Relaxed point defects in PtSnS (Pca21)

Each is one defect in a periodic cell, named by the atoms that it adds and removes. Nearby atoms may have rearranged, and its site needn't be the most stable one. Unless it was free, the lattice is the bulk crystal's, which may come from another functional.

One S vacancy (Pt16S15Sn16, charge +1, atomic moments summing to 0.7 μB), loosely relaxed in r2SCAN:
47
Lattice="-6.1653 -6.1738 6.144 6.1653 -6.1738 6.144 -6.1653 6.1738 6.144" pbc="T T T"
Pt -0.132 -1.479 3.135
Sn -3.791 -2.25 3.784
S -3.833 -5.387 5.436
S 2.343 -5.399 5.378
S -0.744 -0.8 5.401
S -3.807 0.783 5.374
Pt 0.059 -4.73 6.164
Pt -3.031 -1.451 6.161
Pt -6.111 1.469 6.164
Sn 3.811 -3.913 6.81
Sn -5.445 -2.299 6.826
Sn 0.729 -2.264 6.837
Sn -2.372 2.267 6.813
Sn -2.357 -3.904 6.882
Sn -5.467 3.964 6.884
S -2.349 -0.772 8.445
S -5.431 0.787 8.449
S -2.411 -6.937 8.465
S 3.827 -6.944 8.453
S 0.733 -5.39 8.462
Pt -0.052 -7.614 9.22
Pt 3.059 -4.73 9.2
Pt -6.202 -1.469 9.205
Pt -0.041 -1.44 9.204
Pt -3.158 1.455 9.207
Pt -3.061 -4.707 9.281
Sn -6.8 -3.987 9.839
Sn -3.847 -8.424 9.925
Sn -0.639 -3.875 9.931
Sn -9.928 -2.256 9.907
Sn -3.779 -2.254 9.916
Sn -6.897 2.181 9.937
S -0.723 -6.952 11.536
S -3.801 -5.408 11.516
S -6.901 -0.807 11.52
S -0.736 -0.765 11.511
Pt 0.036 -10.907 12.202
Pt -3.029 -7.624 12.287
Pt -6.106 -4.724 12.281
Pt -9.208 -1.445 12.297
Pt -3.032 -1.438 12.293
Sn -2.367 -3.902 12.979
Sn -5.444 -2.259 12.983
S -2.342 -6.942 14.593
S -5.414 -5.4 14.605
Pt -3.152 -4.714 15.361
Sn -6.926 -3.885 15.978

One interstitial Pt atom (Pt17S16Sn16, charge +2), loosely relaxed in r2SCAN:
49
Lattice="-6.1653 -6.1738 6.144 6.1653 -6.1738 6.144 -6.1653 6.1738 6.144" pbc="T T T"
Pt -0.08 -1.479 3.083
S 2.367 -5.383 5.398
S -0.717 -0.769 5.367
S -3.807 0.8 5.398
Pt -6.143 -4.851 6.134
Pt -2.978 -1.417 6.107
Pt -6.108 1.465 6.147
Pt 0.072 -4.72 6.154
Sn -5.431 -1.891 6.723
Sn -2.339 -3.907 6.818
Sn 0.718 -2.255 6.825
Sn -5.438 3.886 6.815
Sn 3.813 -3.922 6.879
Sn -2.386 2.26 6.922
S -5.179 -5.856 8.156
S 0.737 -5.394 8.448
S -2.366 -0.769 8.446
S -2.292 -7.011 8.457
S 3.816 -6.93 8.456
Pt -5.354 -3.691 8.472
S -5.441 0.852 8.481
Pt -0.04 -7.628 9.225
Pt -2.998 -4.824 9.218
Pt 2.96 -4.712 9.235
Pt -0.086 -1.422 9.188
Pt -6.248 -1.284 9.304
Pt -3.146 1.448 9.261
Sn -3.807 -8.45 9.944
Sn 2.383 -8.432 9.891
Sn -0.658 -3.892 9.911
Sn -6.921 2.267 9.947
Sn -3.76 -2.197 9.967
Sn -7.203 -3.694 10.206
S -0.816 -6.87 11.467
S -3.808 -5.412 11.515
S -0.743 -0.78 11.489
S -9.933 0.775 11.483
S -6.869 -0.734 11.575
Pt -3.031 -7.624 12.309
Pt -6.129 -4.703 12.338
Pt -9.167 -1.464 12.277
Pt -2.999 -1.44 12.32
Sn -2.37 -3.921 12.987
Sn -5.41 -2.252 13.019
S -2.39 -6.917 14.594
S -5.444 -5.38 14.607
Pt -3.149 -4.719 15.355
Sn -3.846 -8.378 16.032
Sn -6.894 -3.907 16.084

One interstitial Pt atom (Pt17S16Sn16, charge +4), loosely relaxed in r2SCAN:
49
Lattice="-6.1653 -6.1738 6.144 6.1653 -6.1738 6.144 -6.1653 6.1738 6.144" pbc="T T T"
Pt -0.071 -1.468 3.087
S -0.848 -0.716 5.288
S -3.801 -5.39 5.395
S -3.849 0.742 5.361
Pt 0.069 -4.985 6.025
Pt -6.102 -4.743 6.142
Pt -3.034 -1.459 6.144
Pt -6.119 1.443 6.194
Sn 3.777 -3.908 6.79
Sn -5.45 -2.281 6.821
Sn 0.787 -1.567 6.815
Sn -2.397 2.235 6.826
Sn -2.316 -3.918 6.884
Sn -5.419 3.909 6.884
S 1.008 -5.841 8.221
Pt 0.548 -3.663 8.238
S 3.823 -7.037 8.435
S -2.365 -6.945 8.43
S -5.458 -5.411 8.433
S -2.406 -0.758 8.439
S -5.456 0.76 8.426
Pt -0.113 -7.648 9.219
Pt 3.011 -4.819 9.176
Pt -3.229 -4.717 9.219
Pt -6.273 -1.453 9.174
Pt -3.19 1.434 9.193
Pt -0.128 -1.313 9.351
Sn 2.322 -8.473 9.945
Sn -3.802 -8.437 9.89
Sn -6.911 -3.925 9.863
Sn -3.869 -2.223 9.879
Sn -6.921 2.227 9.888
Sn -1.058 -3.741 10.232
S -6.921 -0.859 11.422
S -3.78 0.72 11.428
S -0.72 -6.975 11.498
S -3.809 -5.355 11.51
S -0.717 -0.764 11.587
Pt -2.951 -7.563 12.234
Pt -6.139 -4.717 12.256
Pt -9.179 -1.458 12.299
Pt -3.009 -1.481 12.276
Sn -5.455 -2.286 12.951
Sn -2.392 -3.939 13.074
S -2.387 -6.995 14.585
S -5.45 -5.321 14.614
Pt -3.184 -4.759 15.404
Sn -3.827 -8.423 16.09
Sn -6.949 -3.913 16.091

One interstitial Pt atom (Pt17S16Sn16, charge -2), loosely relaxed in r2SCAN:
49
Lattice="-6.1653 -6.1738 6.144 6.1653 -6.1738 6.144 -6.1653 6.1738 6.144" pbc="T T T"
S -2.271 -0.79 2.325
Pt -0.068 -1.447 3.064
Pt -3.09 1.481 3.126
Sn -3.625 -2.333 3.821
Sn 2.296 -2.311 3.857
S 2.375 -5.382 5.372
S -0.72 -0.755 5.392
S -3.796 0.815 5.393
Pt 0.062 -4.666 5.973
Pt -6.129 1.463 6.117
Pt -6.127 -4.712 6.161
Pt -2.986 -1.425 6.164
Sn -2.379 -3.886 6.792
Sn 0.708 -2.279 6.827
Sn -5.505 3.909 6.834
Sn 3.811 -3.902 6.866
Sn -5.434 -2.238 6.851
Sn -2.373 2.308 6.859
S -2.889 -6.893 8.336
S 1.197 -5.756 8.292
Pt -1.019 -5.687 8.323
S -5.417 0.777 8.4
S -5.56 -5.305 8.492
S -2.36 -0.737 8.462
Pt -3.393 -4.566 9.194
Pt -6.239 -1.404 9.228
Pt -0.082 -1.435 9.177
Pt -3.133 1.475 9.232
Pt 0.181 -7.758 9.362
Sn -6.87 2.271 9.819
Sn -3.842 -2.15 9.931
Sn -6.905 -3.825 9.985
Sn -0.896 -3.772 10.011
S -0.719 -6.961 11.529
S -3.862 -5.408 11.549
S -0.73 -0.751 11.518
S -6.897 -0.747 11.527
S -10.008 0.784 11.494
Pt -9.297 -1.45 12.226
Pt -3.034 -7.63 12.308
Pt -6.121 -4.703 12.318
Pt -2.999 -1.448 12.291
Sn -2.394 -3.935 12.954
Sn -5.407 -2.263 13.039
S -2.353 -6.971 14.589
S -5.439 -5.386 14.61
Pt -3.089 -4.759 15.322
Sn -3.849 -8.442 16.013
Sn -6.876 -3.922 16.069

One interstitial Pt atom (Pt17S16Sn16, charge +3, atomic moments summing to 0.8 μB), loosely relaxed in r2SCAN:
49
Lattice="-6.1653 -6.1738 6.144 6.1653 -6.1738 6.144 -6.1653 6.1738 6.144" pbc="T T T"
Pt -0.064 -1.477 3.081
S -0.857 -0.709 5.287
S -3.81 -5.395 5.392
S -3.843 0.747 5.364
Pt 0.03 -4.974 6.041
Pt -6.112 -4.741 6.142
Pt -3.039 -1.466 6.149
Pt -6.136 1.442 6.187
Sn 3.78 -3.914 6.798
Sn -5.452 -2.286 6.817
Sn 0.771 -1.578 6.805
Sn -2.397 2.238 6.828
Sn -2.316 -3.931 6.874
Sn -5.427 3.901 6.871
S 1.004 -5.834 8.218
Pt 0.609 -3.648 8.25
S 3.832 -7.031 8.439
S -2.366 -6.948 8.43
S -5.458 -5.416 8.433
S -2.405 -0.756 8.443
S -5.46 0.762 8.432
Pt -0.11 -7.66 9.216
Pt 3.045 -4.816 9.193
Pt -3.222 -4.728 9.212
Pt -6.268 -1.457 9.171
Pt -3.181 1.435 9.195
Pt -0.123 -1.31 9.354
Sn 2.329 -8.472 9.938
Sn -3.801 -8.443 9.89
Sn -6.898 -3.923 9.87
Sn -3.864 -2.23 9.877
Sn -6.921 2.226 9.897
Sn -1.045 -3.746 10.203
S -6.934 -0.847 11.426
S -3.788 0.731 11.446
S -0.722 -6.967 11.503
S -3.813 -5.36 11.512
S -0.729 -0.756 11.587
Pt -2.961 -7.573 12.235
Pt -6.139 -4.711 12.262
Pt -9.19 -1.461 12.294
Pt -3.02 -1.48 12.271
Sn -5.462 -2.282 12.951
Sn -2.398 -3.93 13.063
S -2.386 -6.982 14.586
S -5.452 -5.32 14.619
Pt -3.178 -4.755 15.398
Sn -3.814 -8.43 16.086
Sn -6.954 -3.913 16.091

One interstitial Pt atom (Pt17S16Sn16, charge +1, atomic moments summing to 0.8 μB), loosely relaxed in r2SCAN:
49
Lattice="-6.1653 -6.1738 6.144 6.1653 -6.1738 6.144 -6.1653 6.1738 6.144" pbc="T T T"
Pt -0.077 -1.5 3.087
S 2.366 -5.383 5.395
S -0.721 -0.76 5.374
S -3.815 0.797 5.395
Pt -2.993 -1.416 6.115
Pt 0.069 -4.713 6.156
Pt -6.108 1.465 6.151
Sn -5.451 -1.995 6.698
Sn -2.339 -3.9 6.837
Sn 0.712 -2.248 6.83
Sn -5.44 3.888 6.819
Sn 3.822 -3.911 6.865
Sn -2.401 2.264 6.915
S -5.154 -5.894 8.138
S 0.737 -5.382 8.45
S -2.3 -7.005 8.464
S 3.826 -6.924 8.456
Pt -5.362 -3.748 8.501
S -2.365 -0.773 8.451
S -5.443 0.833 8.478
Pt -0.042 -7.616 9.218
Pt -2.975 -4.792 9.248
Pt 2.966 -4.704 9.227
Pt -0.072 -1.418 9.197
Pt -6.245 -1.299 9.284
Pt -3.151 1.449 9.255
Sn -3.804 -8.449 9.945
Sn 2.385 -8.421 9.89
Sn -0.648 -3.878 9.92
Sn -6.916 2.255 9.948
Sn -3.758 -2.223 9.961
Sn -7.197 -3.695 10.21
S -0.808 -6.873 11.473
S -3.806 -5.395 11.521
S -0.734 -0.783 11.503
S -9.939 0.788 11.487
S -6.876 -0.736 11.577
Pt 0.025 -10.972 12.232
Pt -3.039 -7.615 12.309
Pt -9.174 -1.459 12.28
Pt -3.006 -1.436 12.317
Pt -6.144 -4.696 12.35
Sn -2.369 -3.913 12.99
Sn -5.421 -2.244 13.012
S -2.386 -6.915 14.59
S -5.442 -5.379 14.603
Pt -3.147 -4.712 15.358
Sn -3.837 -8.374 16.036
Sn -6.897 -3.891 16.057

One interstitial Pt atom (Pt17S16Sn16, charge +5, atomic moments summing to 0.8 μB), relaxed in r2SCAN:
49
Lattice="-6.1653 -6.1738 6.144 6.1653 -6.1738 6.144 -6.1653 6.1738 6.144" pbc="T T T"
Pt -0.071 -1.467 3.087
S -0.848 -0.71 5.285
S -3.801 -5.39 5.394
S -3.847 0.752 5.358
Pt 0.077 -4.975 6.046
Pt -6.093 -4.752 6.143
Pt -3.024 -1.447 6.147
Pt -6.117 1.438 6.191
Sn 3.79 -3.906 6.786
Sn -5.442 -2.284 6.825
Sn 0.792 -1.578 6.802
Sn -2.398 2.243 6.828
Sn -2.326 -3.912 6.885
Sn -5.426 3.907 6.879
S 1.01 -5.838 8.242
Pt 0.559 -3.662 8.264
S 3.828 -7.045 8.432
S -2.363 -6.943 8.428
S -5.464 -5.419 8.431
S -2.412 -0.752 8.446
S -5.457 0.757 8.423
Pt -0.117 -7.635 9.222
Pt 3.009 -4.825 9.169
Pt -3.242 -4.73 9.219
Pt -6.272 -1.447 9.177
Pt -3.197 1.437 9.199
Pt -0.156 -1.324 9.332
Sn 2.322 -8.476 9.944
Sn -3.801 -8.432 9.891
Sn -6.907 -3.921 9.867
Sn -9.976 -2.252 9.941
Sn -3.872 -2.229 9.883
Sn -6.924 2.223 9.877
Sn -1.079 -3.749 10.24
S -6.915 -0.844 11.424
S -3.792 0.724 11.434
S -0.711 -6.977 11.498
S -3.815 -5.359 11.509
S -0.725 -0.766 11.571
Pt -2.942 -7.559 12.234
Pt -6.141 -4.715 12.26
Pt -2.998 -1.473 12.275
Pt -9.186 -1.447 12.299
Sn -5.447 -2.282 12.938
Sn -2.396 -3.945 13.074
S -2.38 -7 14.578
S -5.454 -5.329 14.607
Pt -3.191 -4.769 15.406
Sn -6.944 -3.915 16.091

One interstitial Sn atom (Pt16S16Sn17, charge +2), loosely relaxed in r2SCAN:
49
Lattice="-6.1653 -6.1738 6.144 6.1653 -6.1738 6.144 -6.1653 6.1738 6.144" pbc="T T T"
Pt -0.118 -1.523 3.051
Sn -3.82 -2.387 3.863
S -3.673 -5.324 5.337
S -0.71 -0.787 5.346
S -3.774 0.76 5.381
Pt -6.03 1.406 6.137
Pt 0.136 -4.718 6.159
Pt -2.984 -1.442 6.154
Sn 3.683 -3.857 6.832
Sn -5.43 -2.241 6.82
Sn 0.753 -2.214 6.813
Sn -2.336 2.231 6.846
Sn -5.464 3.821 6.802
Sn -2.191 -3.802 6.912
Sn -4.399 -5.881 7.812
S -6.672 -5.4 8.297
S -2.29 -0.752 8.434
S 3.682 -7.164 8.505
S -2.141 -7.057 8.501
S 0.779 -5.395 8.459
S -5.373 0.754 8.453
Pt 0.027 -7.644 9.236
Pt -6.157 -1.421 9.209
Pt 0.028 -1.395 9.194
Pt -3.111 1.446 9.207
Pt 2.976 -4.686 9.261
Pt -2.886 -4.613 9.339
Sn -3.804 -8.467 9.928
Sn -0.509 -3.829 9.944
Sn -9.903 -2.197 9.889
Sn -3.731 -2.213 9.904
Sn -6.852 2.168 9.915
Sn -6.95 -3.719 10.077
S -0.685 -6.935 11.507
S -3.791 -5.366 11.467
S -6.834 -0.78 11.54
S -0.696 -0.782 11.477
S -3.773 0.753 11.516
Pt -0.05 -10.827 12.196
Pt -3.006 -7.582 12.249
Pt -6.062 -4.71 12.286
Pt -2.976 -1.466 12.285
Pt -9.127 -1.449 12.298
Sn -2.313 -3.943 12.936
Sn -5.37 -2.261 13.009
S -2.293 -6.941 14.544
S -5.374 -5.369 14.557
Pt -3.104 -4.768 15.315
Sn -6.865 -3.898 15.971

One interstitial Sn atom (Pt16S16Sn17, charge +4), loosely relaxed in r2SCAN:
49
Lattice="-6.1653 -6.1738 6.144 6.1653 -6.1738 6.144 -6.1653 6.1738 6.144" pbc="T T T"
Pt -0.084 -1.451 3.06
Sn 2.275 -2.281 3.806
S -0.734 -0.743 5.331
S -3.865 0.77 5.328
S 2.331 -5.352 5.404
Pt -6.129 -4.764 6.128
Pt -3.062 -1.308 6.078
Pt 0.1 -4.735 6.157
Pt -6.122 1.385 6.219
Sn -2.336 -5.439 6.723
Sn 0.83 -2.175 6.735
Sn 3.834 -3.907 6.849
Sn -5.416 -2.305 6.807
Sn -2.365 2.115 6.854
Sn -5.507 3.848 6.852
Sn -1.836 -2.95 7.562
S 3.806 -6.971 8.439
S -5.435 -5.421 8.418
S -2.274 -7.157 8.495
S 0.743 -5.429 8.464
S -5.479 0.757 8.465
S -2.465 -0.647 8.562
Pt -0.031 -7.666 9.237
Pt 3.017 -4.759 9.183
Pt -3.135 -4.693 9.23
Pt -6.261 -1.487 9.165
Pt -0.148 -1.5 9.157
Pt -3.192 1.482 9.264
Sn 2.315 -2.322 9.79
Sn 2.379 -8.466 9.908
Sn -6.897 -3.958 9.894
Sn -6.916 2.254 9.914
Sn -0.658 -4.036 10.038
Sn -3.917 -2.226 10.003
S -10.229 0.611 11.273
S -0.73 -7.014 11.53
S -3.805 -5.359 11.481
S -6.865 -0.934 11.457
S -0.765 -0.846 11.503
Pt -9.262 -1.696 12.193
Pt -2.968 -7.604 12.256
Pt -6.104 -4.755 12.267
Pt -3.039 -1.455 12.312
Sn -2.368 -3.915 12.994
Sn -5.423 -2.332 13.035
S -2.364 -6.959 14.568
S -5.481 -5.431 14.555
Pt -3.154 -4.749 15.33
Sn -6.909 -3.936 16.06

One interstitial Sn atom (Pt16S16Sn17, charge +3, atomic moments summing to 0.8 μB), loosely relaxed in r2SCAN:
49
Lattice="-6.1653 -6.1738 6.144 6.1653 -6.1738 6.144 -6.1653 6.1738 6.144" pbc="T T T"
Pt -0.101 -1.517 3.055
Sn -3.8 -2.376 3.858
S -3.687 -5.321 5.338
S -0.716 -0.786 5.347
S -3.769 0.759 5.367
Pt -6.041 1.397 6.12
Pt 0.141 -4.715 6.158
Pt -2.99 -1.442 6.154
Sn 3.68 -3.853 6.806
Sn -5.437 -2.246 6.823
Sn 0.747 -2.21 6.809
Sn -5.469 3.81 6.788
Sn -2.193 -3.805 6.907
Sn -2.346 2.225 6.851
Sn -4.395 -5.951 7.799
S -6.67 -5.362 8.376
S 0.789 -5.399 8.448
S -2.288 -0.75 8.428
S -5.374 0.76 8.431
S -2.152 -7.061 8.506
S 3.704 -7.144 8.462
Pt 0.035 -7.63 9.24
Pt 3.016 -4.701 9.231
Pt -6.162 -1.399 9.206
Pt 0.011 -1.399 9.192
Pt -3.114 1.441 9.208
Pt -2.919 -4.615 9.345
Sn -3.799 -8.48 9.939
Sn -0.504 -3.838 9.926
Sn -9.903 -2.202 9.875
Sn -3.734 -2.197 9.9
Sn -6.841 2.171 9.912
Sn -6.946 -3.668 10.131
S -0.688 -6.942 11.507
S -3.794 -5.372 11.477
S -6.835 -0.772 11.545
S -0.702 -0.786 11.482
S -3.779 0.748 11.506
Pt -0.06 -10.846 12.224
Pt -3.007 -7.577 12.253
Pt -6.067 -4.711 12.307
Pt -9.12 -1.457 12.283
Pt -2.978 -1.466 12.279
Sn -2.315 -3.944 12.938
Sn -5.37 -2.256 13.014
S -2.286 -6.937 14.546
S -5.376 -5.379 14.57
Pt -3.095 -4.766 15.319
Sn -6.86 -3.899 15.985

One interstitial Sn atom (Pt16S16Sn17, charge +1, atomic moments summing to 0.8 μB), loosely relaxed in r2SCAN:
49
Lattice="-6.1653 -6.1738 6.144 6.1653 -6.1738 6.144 -6.1653 6.1738 6.144" pbc="T T T"
Pt -0.119 -1.533 3.048
Sn -3.814 -2.382 3.859
S -0.716 -0.763 5.352
S -3.776 0.76 5.379
Pt 0.144 -4.71 6.149
Pt -6.03 1.414 6.14
Pt -2.985 -1.443 6.157
Sn 3.697 -3.854 6.834
Sn -5.426 -2.252 6.834
Sn 0.748 -2.206 6.804
Sn -2.343 2.229 6.85
Sn -5.46 3.837 6.797
Sn -2.2 -3.821 6.896
Sn -4.412 -5.921 7.813
S -6.664 -5.366 8.313
S 0.784 -5.398 8.449
S -2.293 -0.76 8.439
S 3.698 -7.177 8.498
S -2.131 -7.047 8.521
S -5.373 0.756 8.454
Pt 0.029 -7.645 9.243
Pt -6.155 -1.418 9.22
Pt 0.033 -1.394 9.188
Pt -3.114 1.446 9.209
Pt 2.968 -4.679 9.259
Pt -2.888 -4.626 9.321
Sn -3.803 -8.464 9.933
Sn -0.515 -3.835 9.94
Sn -9.909 -2.203 9.883
Sn -3.731 -2.229 9.898
Sn -6.851 2.174 9.911
Sn -6.979 -3.702 10.097
S -0.672 -6.936 11.523
S -3.787 -5.362 11.461
S -6.818 -0.759 11.55
S -0.704 -0.781 11.471
S -9.85 0.825 11.461
S -3.763 0.757 11.518
Pt -0.039 -10.836 12.194
Pt -3.002 -7.576 12.256
Pt -6.07 -4.702 12.298
Pt -9.142 -1.487 12.275
Pt -2.98 -1.469 12.279
Sn -2.313 -3.942 12.933
Sn -5.373 -2.255 13.01
S -2.29 -6.937 14.551
S -5.371 -5.364 14.558
Pt -3.1 -4.759 15.311
Sn -6.867 -3.899 15.974

One interstitial S atom (Pt16S17Sn16, charge +2), loosely relaxed in r2SCAN:
49
Lattice="-6.1653 -6.1738 6.144 6.1653 -6.1738 6.144 -6.1653 6.1738 6.144" pbc="T T T"
Pt -0.047 -1.51 3.069
S -1.019 -0.595 5.153
S -3.833 0.74 5.418
Pt -6.153 -4.797 6.15
Pt -0.097 -4.858 6.204
Pt -3.067 -1.5 6.174
Pt -6.091 1.389 6.222
Sn 0.902 -1.068 6.468
Sn -2.476 -3.959 6.836
Sn 3.749 -3.91 6.842
Sn -5.45 -2.364 6.898
Sn -2.41 2.257 6.869
Sn -5.426 3.857 6.86
S 0.507 -3.068 7.597
S -2.374 -6.999 8.448
S 3.796 -6.995 8.44
S -5.468 -5.448 8.452
S -2.405 -0.815 8.466
S -5.461 0.741 8.503
S 0.715 -5.591 8.564
Pt -3.19 -4.768 9.196
Pt 3.019 -4.787 9.237
Pt -6.244 -1.464 9.229
Pt -3.158 1.392 9.233
Pt -0.049 -7.726 9.258
Pt -0.22 -1.677 9.408
Sn -3.769 -8.486 9.915
Sn 2.367 -8.495 9.928
Sn -6.924 -3.911 9.871
Sn -3.826 -2.285 9.928
Sn -0.8 -4.16 10.021
Sn -9.987 -2.339 9.958
Sn -6.904 2.223 9.952
S -0.606 -7.033 11.541
S -3.725 -5.268 11.475
S -0.752 -0.853 11.549
S -6.923 -0.788 11.517
S -10.026 0.725 11.499
S -3.831 0.751 11.539
Pt -2.822 -7.556 12.209
Pt -6.152 -4.605 12.265
Pt -9.207 -1.469 12.298
Pt -3.029 -1.463 12.296
Sn -5.44 -2.212 13.007
Sn -2.32 -3.882 13.061
S -2.379 -7.007 14.615
S -5.409 -5.452 14.555
Pt -3.142 -4.772 15.372
Sn -6.928 -3.99 16.09

One interstitial S atom (Pt16S17Sn16, charge +4), loosely relaxed in r2SCAN:
49
Lattice="-6.1653 -6.1738 6.144 6.1653 -6.1738 6.144 -6.1653 6.1738 6.144" pbc="T T T"
Pt -0.119 -1.575 3.121
Sn -3.797 -2.318 3.796
S -0.729 -0.789 5.382
S -3.78 0.755 5.37
Pt -6.129 -4.732 6.116
Pt -3.001 -1.446 6.139
Pt -6.039 1.409 6.141
Pt 0.158 -4.745 6.157
Sn 3.735 -3.868 6.84
Sn -2.177 -3.825 6.817
Sn -5.433 -2.241 6.824
Sn 0.76 -2.224 6.822
Sn -2.363 2.23 6.86
Sn -5.407 3.857 6.852
S -4.452 -5.449 7.733
S 3.667 -6.972 8.426
S -2.308 -0.77 8.433
S -5.377 0.744 8.42
S -2.262 -7.034 8.48
S -6.282 -5.553 8.463
S 0.759 -5.394 8.459
Pt -0.034 -7.638 9.238
Pt 2.99 -4.726 9.228
Pt -6.178 -1.441 9.212
Pt -0.025 -1.41 9.197
Pt -3.134 1.421 9.221
Pt -2.986 -4.683 9.282
Sn -3.796 -8.473 9.923
Sn -0.542 -3.859 9.948
Sn -3.742 -2.224 9.912
Sn -6.849 2.112 9.916
Sn -7.03 -3.719 10.101
S -9.784 0.794 11.393
S -0.706 -6.959 11.512
S -3.787 -5.381 11.473
S -6.821 -0.781 11.525
S -0.67 -0.807 11.492
S -3.763 0.766 11.513
Pt -3 -7.595 12.258
Pt -6.09 -4.716 12.3
Pt -9.12 -1.449 12.279
Pt -2.965 -1.442 12.28
Sn -2.304 -3.916 12.927
Sn -5.386 -2.259 13.012
S -2.307 -6.951 14.554
S -5.389 -5.396 14.556
Pt -3.105 -4.756 15.297
Sn -3.768 -8.382 16.036
Sn -6.877 -3.918 16.008

One interstitial S atom (Pt16S17Sn16, charge +1, atomic moments summing to 0.8 μB), loosely relaxed in r2SCAN:
49
Lattice="-6.1653 -6.1738 6.144 6.1653 -6.1738 6.144 -6.1653 6.1738 6.144" pbc="T T T"
Pt -0.045 -1.509 3.068
Sn -3.795 -2.321 3.784
S -0.955 -0.634 5.185
S -3.825 0.735 5.409
Pt -0.059 -4.957 6.094
Pt -6.164 -4.784 6.164
Pt -3.048 -1.504 6.165
Pt -6.093 1.395 6.194
Sn 0.885 -1.104 6.655
Sn -2.402 -3.965 6.818
Sn 3.726 -3.903 6.857
Sn -5.433 -2.359 6.878
Sn -2.404 2.249 6.865
Sn -5.426 3.86 6.859
S 0.284 -3.156 7.546
S -2.365 -6.995 8.45
S 3.798 -6.996 8.453
S -5.455 -5.444 8.454
S -2.393 -0.793 8.471
S -5.461 0.736 8.476
S 0.717 -5.601 8.556
Pt -3.156 -4.753 9.19
Pt 3 -4.784 9.241
Pt -6.228 -1.496 9.21
Pt -3.169 1.406 9.232
Pt -0.048 -7.721 9.263
Pt -0.161 -1.52 9.416
Sn -3.784 -8.469 9.931
Sn -6.925 -3.935 9.875
Sn -3.806 -2.284 9.923
Sn -6.896 2.218 9.929
Sn -0.764 -4.057 9.984
S -0.629 -7.025 11.536
S -3.734 -5.285 11.477
S -6.94 -0.885 11.478
S -10.025 0.721 11.503
S -3.833 0.747 11.532
S -0.764 -0.824 11.606
Pt -2.855 -7.548 12.234
Pt -6.141 -4.628 12.271
Pt -9.208 -1.485 12.282
Pt -3.033 -1.464 12.306
Sn -2.321 -3.89 13.044
Sn -5.445 -2.229 13.006
S -2.355 -7.001 14.614
S -5.415 -5.381 14.607
Pt -3.136 -4.769 15.369
Sn -3.842 -8.495 16.076
Sn -6.956 -3.959 16.118

One interstitial S atom (Pt16S17Sn16, charge +3, atomic moments summing to 0.8 μB), loosely relaxed in r2SCAN:
49
Lattice="-6.1653 -6.1738 6.144 6.1653 -6.1738 6.144 -6.1653 6.1738 6.144" pbc="T T T"
Pt -0.132 -1.583 3.111
Sn -3.805 -2.323 3.795
S -0.728 -0.801 5.379
S -3.779 0.757 5.376
Pt -6.137 -4.73 6.12
Pt -3.002 -1.448 6.136
Pt -6.042 1.414 6.146
Pt 0.153 -4.743 6.151
Sn 3.73 -3.872 6.843
Sn -2.177 -3.823 6.816
Sn -5.434 -2.24 6.823
Sn 0.761 -2.231 6.822
Sn -2.355 2.23 6.861
Sn -5.402 3.862 6.852
S -4.457 -5.397 7.739
S 3.691 -7.012 8.445
S -2.306 -0.767 8.433
S -5.376 0.74 8.429
S -2.259 -7.016 8.47
S -6.278 -5.542 8.482
S 0.764 -5.405 8.451
Pt -0.033 -7.642 9.233
Pt 2.994 -4.722 9.234
Pt -6.176 -1.444 9.212
Pt -0.015 -1.414 9.203
Pt -3.127 1.433 9.226
Pt -2.952 -4.656 9.266
Sn -3.804 -8.449 9.907
Sn -0.541 -3.867 9.945
Sn -3.737 -2.219 9.908
Sn -6.85 2.119 9.913
Sn -7.021 -3.725 10.1
S -9.8 0.778 11.398
S -0.705 -6.956 11.51
S -3.795 -5.378 11.462
S -6.825 -0.787 11.528
S -0.678 -0.805 11.498
S -3.766 0.765 11.514
Pt -3 -7.596 12.254
Pt -6.085 -4.721 12.299
Pt -9.125 -1.47 12.27
Pt -2.977 -1.45 12.281
Sn -2.311 -3.924 12.926
Sn -5.389 -2.264 13.008
S -2.31 -6.954 14.558
S -5.395 -5.389 14.563
Pt -3.105 -4.756 15.301
Sn -3.769 -8.393 16.036
Sn -6.879 -3.913 16.012

Pt in place of one Sn atom (Pt17S16Sn15, charge +2), relaxed in r2SCAN:
48
Lattice="-6.1653 -6.1738 6.144 6.1653 -6.1738 6.144 -6.1653 6.1738 6.144" pbc="T T T"
Pt -0.074 -1.46 3.098
Sn -3.773 -2.288 3.781
S 2.367 -5.4 5.394
S -0.782 -0.828 5.426
S -3.773 0.792 5.378
Pt 0.069 -4.761 6.143
Pt -6.105 -4.726 6.131
Pt -3.02 -1.433 6.158
Pt -6.088 1.426 6.174
Sn -2.366 -3.927 6.843
Pt -5.474 -2.21 6.777
Sn 3.806 -3.925 6.867
Sn 0.717 -2.296 6.861
Sn -2.355 2.257 6.866
Sn -5.427 3.931 6.861
S -2.33 -6.958 8.486
S 3.815 -6.958 8.466
S -5.434 -5.392 8.481
S 0.733 -5.42 8.471
S -2.339 -0.771 8.488
S -5.404 0.777 8.464
Pt -3.134 -4.73 9.224
Pt 3.041 -4.727 9.235
Pt -6.23 -1.455 9.246
Pt -0.042 -1.445 9.243
Pt -3.141 1.442 9.236
Pt -0.024 -7.652 9.255
Sn -3.804 -8.443 9.931
Sn -6.867 -3.94 9.948
Sn -0.71 -3.927 9.928
Sn -3.791 -2.259 9.915
Sn -6.87 2.235 9.914
S -3.783 -5.406 11.524
S -6.875 -0.827 11.488
S -9.947 0.747 11.524
S -0.611 -7.072 11.644
S -0.691 -0.725 11.554
Pt -3.01 -7.639 12.309
Pt -6.099 -4.744 12.327
Pt -9.164 -1.46 12.3
Pt -3.01 -1.449 12.311
Sn -2.348 -3.923 12.991
Sn -5.412 -2.29 13.01
S -2.36 -6.947 14.621
S -5.419 -5.409 14.611
Pt -3.12 -4.743 15.368
Sn -6.893 -3.936 16.037
Sn -3.796 -8.445 16.068
